Relaxed point defects in La4Bi2O9 (P1)

Each is one defect in a periodic cell, named by the atoms that it adds and removes. Nearby atoms may have rearranged, and its site needn't be the most stable one. Unless it was free, the lattice is the bulk crystal's, which may come from another functional.

F in place of one O atom (Bi8FLa16O35, charge -1), loosely relaxed in r2SCAN:
60
Lattice="5.2116 -2.9928 8.7856 -6.417 -2.8743 8.8756 0.3817 -11.6773 0.1182" pbc="T T T"
O -1.092 -1.368 1.569
O -0.862 -4.319 1.715
O -0.86 -10.245 1.81
La 0.298 -8.596 3.128
La 0.113 -2.866 3.18
O -0.908 -12.876 4.487
F 0.93 -10.471 4.61
O 0.837 -7.52 5.075
O 0.705 -3.987 5.098
La -0.126 -11.752 6.441
La -0.154 -5.846 6.373
Bi 2.355 -8.609 6.486
Bi 2.27 -3.07 6.53
Bi -3.364 -8.848 6.609
Bi -3.535 -3.033 6.57
O -1.679 -10.286 7.427
O 3.973 -4.449 7.422
O 4.197 -10.294 7.463
O 3.989 -7.359 7.499
O -1.872 -4.407 7.459
O 4.248 -13.167 7.649
O -4.648 -7.253 7.6
O -1.54 -13.176 7.721
O 1.368 -13.182 7.659
O -4.437 -13.102 7.679
O 1.28 -10.148 7.67
O -1.708 -7.323 7.657
O 1.223 -7.299 7.825
O 1.202 -4.338 7.908
O -4.432 -10.071 8.009
O -4.644 -4.257 7.956
La 5.348 -8.773 8.762
La -0.603 -2.93 8.814
La 5.552 -14.577 8.876
La 2.888 -11.657 8.928
La -0.386 -8.781 8.871
La -2.896 -11.709 9.02
La -3.076 -5.876 8.967
La 2.763 -5.915 9.055
O -1.708 -4.403 10.345
O -1.549 -10.23 10.387
O 4.266 -10.199 10.401
O -1.385 -13.258 10.69
O -1.656 -7.427 10.658
O 1.533 -11.008 10.926
O -4.148 -10.995 11.02
O 1.447 -5.002 11.035
O -4.311 -5.07 11.108
Bi 2.687 -9.014 11.344
Bi -2.872 -9.171 11.646
Bi -2.627 -15.013 11.746
Bi 3.172 -14.971 11.718
La -0.324 -11.67 12.026
La -0.491 -5.855 11.961
O -1.595 -9.861 13.187
O -1.364 -15.772 13.27
O 0.332 -12.815 13.938
O 0.101 -6.972 13.878
La -0.883 -8.706 15.192
La -0.693 -14.568 15.264

F in place of one O atom (Bi8FLa16O35, atomic moments summing to 0.6 μB), loosely relaxed in r2SCAN:
60
Lattice="5.2116 -2.9928 8.7856 -6.417 -2.8743 8.8756 0.3817 -11.6773 0.1182" pbc="T T T"
O -0.858 -4.385 1.738
O -0.834 -10.25 1.804
La 0.227 -8.608 3.106
La 0.126 -2.882 3.166
O -0.772 -6.994 4.374
O -0.813 -12.813 4.457
F 0.776 -10.151 4.858
O 0.715 -3.978 5.117
La -0.282 -5.846 6.324
La -0.12 -11.767 6.48
Bi 2.256 -3.109 6.535
Bi -3.333 -8.853 6.631
Bi 2.613 -8.818 6.585
Bi -3.53 -3.036 6.575
O 4.176 -10.247 7.409
O 3.989 -4.51 7.408
O -1.855 -4.422 7.449
O -1.638 -10.29 7.477
O 1.237 -7.338 7.517
O 4.031 -7.447 7.555
O -4.617 -7.271 7.644
O -1.537 -13.175 7.744
O 1.381 -13.201 7.678
O 4.288 -13.155 7.65
O -4.414 -13.111 7.699
O -1.707 -7.33 7.674
O 1.383 -10.184 7.755
O 1.216 -4.345 7.946
O -4.407 -10.101 8.025
O -4.617 -4.265 7.967
La -0.344 -8.755 8.839
La -0.59 -2.945 8.818
La -6.188 -8.68 8.924
La 2.918 -11.724 8.954
La -3.044 -5.879 8.998
La 2.736 -5.944 9.002
La -2.876 -11.706 9.068
O 4.262 -10.224 10.327
O 4.121 -4.403 10.311
O -1.495 -10.221 10.395
O -1.675 -4.407 10.363
O -1.561 -7.411 10.625
O -1.376 -13.258 10.712
O 1.643 -10.976 11.035
O -4.16 -10.858 11.1
O -4.281 -5.101 11.127
O 1.505 -5.095 11.051
Bi 2.842 -9.092 11.479
Bi 3.189 -15.022 11.69
Bi -2.791 -9.137 11.659
Bi -2.592 -15.025 11.762
La -0.286 -11.669 12.046
La -0.45 -5.868 11.981
O -1.568 -9.896 13.218
O -1.306 -15.763 13.277
O 0.129 -7.01 13.898
O 0.329 -12.8 13.966
La -0.834 -8.734 15.202
La -0.644 -14.588 15.264
La -0.847 -17.485 17.727

F in place of one O atom (Bi8FLa16O35, charge +1), loosely relaxed in r2SCAN:
60
Lattice="5.2116 -2.9928 8.7856 -6.417 -2.8743 8.8756 0.3817 -11.6773 0.1182" pbc="T T T"
O -0.733 -10.277 1.823
O -0.984 -4.445 1.801
La 0.323 -8.712 3.215
La 0.138 -2.933 3.168
O -0.745 -12.814 4.416
O -0.974 -6.945 4.391
O 0.883 -4.181 5.009
O 0.876 -9.828 5.15
La -0.133 -11.573 6.386
La -0.25 -5.84 6.378
Bi 2.405 -3.216 6.415
Bi -3.362 -8.86 6.604
Bi 2.47 -8.921 6.602
Bi -3.56 -3.034 6.553
O 3.964 -4.499 7.252
O -1.823 -4.421 7.433
O 4.174 -10.313 7.484
O -1.67 -10.244 7.458
O 4.105 -7.359 7.616
O -4.604 -7.285 7.637
O -1.716 -7.306 7.648
O 1.218 -7.327 7.612
O 4.193 -13.228 7.658
O -4.44 -13.12 7.675
O -1.481 -13.126 7.713
F 1.349 -13.088 7.679
O 1.249 -4.201 7.908
O 1.388 -10.199 7.961
O -4.42 -10.112 8.003
O -4.619 -4.276 7.952
La -0.415 -8.738 8.849
La -0.651 -2.93 8.822
La -2.867 -11.72 9.038
La -3.059 -5.883 8.985
La 2.761 -5.94 8.954
La 2.995 -11.723 9.068
O -1.702 -4.393 10.343
O 4.153 -4.445 10.257
O 4.32 -10.254 10.375
O -1.496 -10.235 10.379
O -1.548 -7.404 10.618
O -1.395 -13.266 10.688
O 1.51 -5.139 11.034
O 1.714 -10.994 11.122
O -4.111 -10.929 11.143
O -4.312 -5.12 11.109
Bi 2.988 -9.207 11.643
Bi 3.219 -15.075 11.651
Bi -2.639 -15.034 11.748
Bi -2.801 -9.173 11.657
La -0.3 -11.699 12.028
La -0.482 -5.846 11.981
O -1.54 -9.916 13.188
O -1.387 -15.777 13.282
O 0.149 -6.977 13.896
O 0.29 -12.827 13.958
La -0.818 -8.8 15.168
La -0.683 -14.585 15.258
La -0.837 -17.498 17.702
La -0.997 -11.663 17.69

F in place of one O atom (Bi8FLa16O35, charge +1), loosely relaxed in HSE06:
60
Lattice="5.2116 -2.9928 8.7856 -6.417 -2.8743 8.8756 0.3817 -11.6773 0.1182" pbc="T T T"
O -1.05 -1.421 1.521
O -0.739 -10.259 1.805
O -0.907 -4.451 1.772
La 0.293 -8.676 3.081
La 0.16 -2.91 3.153
O -0.916 -6.966 4.349
O -0.752 -12.857 4.449
F 0.747 -10.124 4.892
O 0.71 -4.018 5.108
La -0.269 -5.812 6.397
La -0.142 -11.771 6.483
Bi 2.224 -3.1 6.534
Bi -3.388 -8.862 6.629
Bi -3.561 -3.031 6.582
Bi 2.579 -8.808 6.651
O 4.143 -10.238 7.412
O 3.96 -4.488 7.396
O -1.851 -4.418 7.449
O -1.67 -10.286 7.465
O 4.263 -13.142 7.64
O 4.001 -7.426 7.567
O -4.651 -7.257 7.64
O 1.217 -7.326 7.641
O -1.548 -13.152 7.749
O 1.361 -13.192 7.692
O -4.438 -13.103 7.679
O -1.726 -7.295 7.674
O 1.379 -10.169 7.832
O 1.189 -4.339 7.938
O -4.438 -10.102 8.021
O -4.623 -4.258 7.969
La -0.425 -8.762 8.816
La -0.241 -14.596 8.948
La 2.921 -11.74 8.956
La -3.063 -5.863 8.996
La 2.75 -5.885 8.99
La -2.892 -11.704 9.06
O 4.313 -10.264 10.324
O -1.491 -10.255 10.386
O -1.671 -4.422 10.354
O -1.336 -13.275 10.729
O -1.491 -7.448 10.662
O -4.126 -10.929 11.131
O 1.722 -10.947 11.103
O 1.555 -5.123 11.087
O -4.253 -5.139 11.15
Bi 3.023 -9.215 11.622
Bi 3.242 -15.07 11.705
Bi -2.748 -9.16 11.655
Bi -2.572 -15.047 11.752
La -0.257 -11.68 12.03
La -0.435 -5.853 11.987
O -1.509 -9.896 13.193
O -1.285 -15.755 13.258
O 0.136 -6.988 13.913
O 0.324 -12.788 13.968
La -0.667 -14.583 15.247
La -0.852 -8.715 15.187
La -0.858 -17.468 17.706
La -0.998 -11.653 17.689

F in place of one O atom (Bi8FLa16O35, atomic moments summing to 0.6 μB), relaxed in HSE06:
60
Lattice="5.2116 -2.9928 8.7856 -6.417 -2.8743 8.8756 0.3817 -11.6773 0.1182" pbc="T T T"
O -0.847 -4.401 1.746
O -0.865 -10.271 1.801
La 0.272 -8.636 3.122
La 0.148 -2.889 3.165
O -0.786 -12.828 4.462
O -0.593 -7.126 4.501
F 0.901 -10.273 4.788
O 0.689 -3.971 5.136
La -0.271 -5.873 6.346
La -0.126 -11.746 6.481
Bi 2.206 -3.108 6.539
Bi -3.352 -8.844 6.642
Bi 2.588 -8.8 6.622
Bi -3.56 -3.037 6.603
O 4.144 -10.227 7.414
O 3.969 -4.503 7.4
O -1.89 -4.421 7.444
O -1.655 -10.268 7.466
O 4.263 -13.124 7.64
O 4.014 -7.437 7.561
O 1.233 -7.334 7.604
O -1.553 -13.152 7.737
O 1.354 -13.191 7.682
O -4.443 -13.093 7.718
O -4.639 -7.258 7.664
O -1.731 -7.323 7.703
O 1.368 -10.169 7.767
O -4.424 -10.088 8.02
O -4.64 -4.254 7.987
O 1.204 -4.332 7.96
La 5.526 -14.588 8.834
La -0.367 -8.753 8.847
La -0.633 -2.934 8.799
La -6.207 -8.664 8.917
La 2.906 -11.725 8.954
La -3.056 -5.87 9.007
La 2.742 -5.923 8.998
La -2.885 -11.689 9.057
O 4.269 -10.24 10.34
O 4.142 -4.412 10.314
O -1.494 -10.23 10.392
O -1.661 -4.419 10.358
O -1.358 -13.269 10.715
O -1.519 -7.432 10.654
O 1.617 -10.939 11.014
O -4.127 -10.872 11.1
O 1.548 -5.15 11.072
O -4.242 -5.131 11.173
Bi 2.84 -9.1 11.417
Bi 3.215 -15.056 11.699
Bi -2.767 -9.157 11.667
Bi -2.55 -15.054 11.774
La -0.286 -11.681 12.042
La -0.421 -5.881 11.99
O -1.546 -9.91 13.217
O -1.248 -15.758 13.274
O 0.147 -7.034 13.908
O 0.331 -12.791 13.969
La -0.848 -8.727 15.214
La -0.653 -14.568 15.271

F in place of one O atom (Bi8FLa16O35, charge -1), loosely relaxed in HSE06:
60
Lattice="5.2116 -2.9928 8.7856 -6.417 -2.8743 8.8756 0.3817 -11.6773 0.1182" pbc="T T T"
O -1.079 -1.382 1.553
O -0.842 -4.323 1.71
O -0.821 -10.254 1.819
La 0.324 -8.587 3.122
La 0.125 -2.881 3.169
O -0.867 -12.875 4.474
F 0.901 -10.449 4.622
O 0.799 -7.518 5.1
O 0.691 -3.996 5.111
La -0.143 -11.739 6.448
La -0.164 -5.837 6.384
Bi 2.31 -8.587 6.498
Bi 2.234 -3.07 6.544
Bi -3.395 -8.842 6.616
Bi -3.569 -3.033 6.577
O -1.7 -10.273 7.422
O -1.89 -4.406 7.441
O 3.948 -4.448 7.414
O 4.19 -10.294 7.467
O 3.97 -7.336 7.497
O 4.223 -13.154 7.641
O -1.717 -7.305 7.646
O -4.667 -7.242 7.609
O -1.564 -13.16 7.716
O 1.346 -13.178 7.666
O -4.458 -13.092 7.689
O 1.253 -10.14 7.678
O 1.2 -7.278 7.832
O 1.183 -4.342 7.909
O -4.444 -10.058 8.015
O -4.654 -4.25 7.96
La 5.319 -8.758 8.749
La -0.405 -8.766 8.848
La -0.635 -2.922 8.79
La 5.52 -14.565 8.857
La 2.89 -11.64 8.926
La -2.905 -11.693 9.012
La -3.073 -5.87 8.952
La 2.763 -5.915 9.056
O -1.694 -4.42 10.331
O -1.527 -10.241 10.373
O 4.294 -10.208 10.398
O -1.352 -13.275 10.686
O -1.621 -7.438 10.659
O -4.118 -11.004 11.04
O 1.576 -11.034 10.964
O -4.278 -5.103 11.133
O 1.485 -5.045 11.064
Bi 2.71 -9.038 11.327
Bi -2.818 -9.19 11.643
Bi -2.595 -15.044 11.737
Bi 3.207 -15.001 11.71
La -0.295 -11.687 12.012
La -0.469 -5.864 11.961
O -1.55 -9.871 13.175
O -1.323 -15.765 13.256
O 0.097 -6.975 13.887
O 0.319 -12.802 13.953
La -0.891 -8.7 15.198
La -0.705 -14.555 15.272
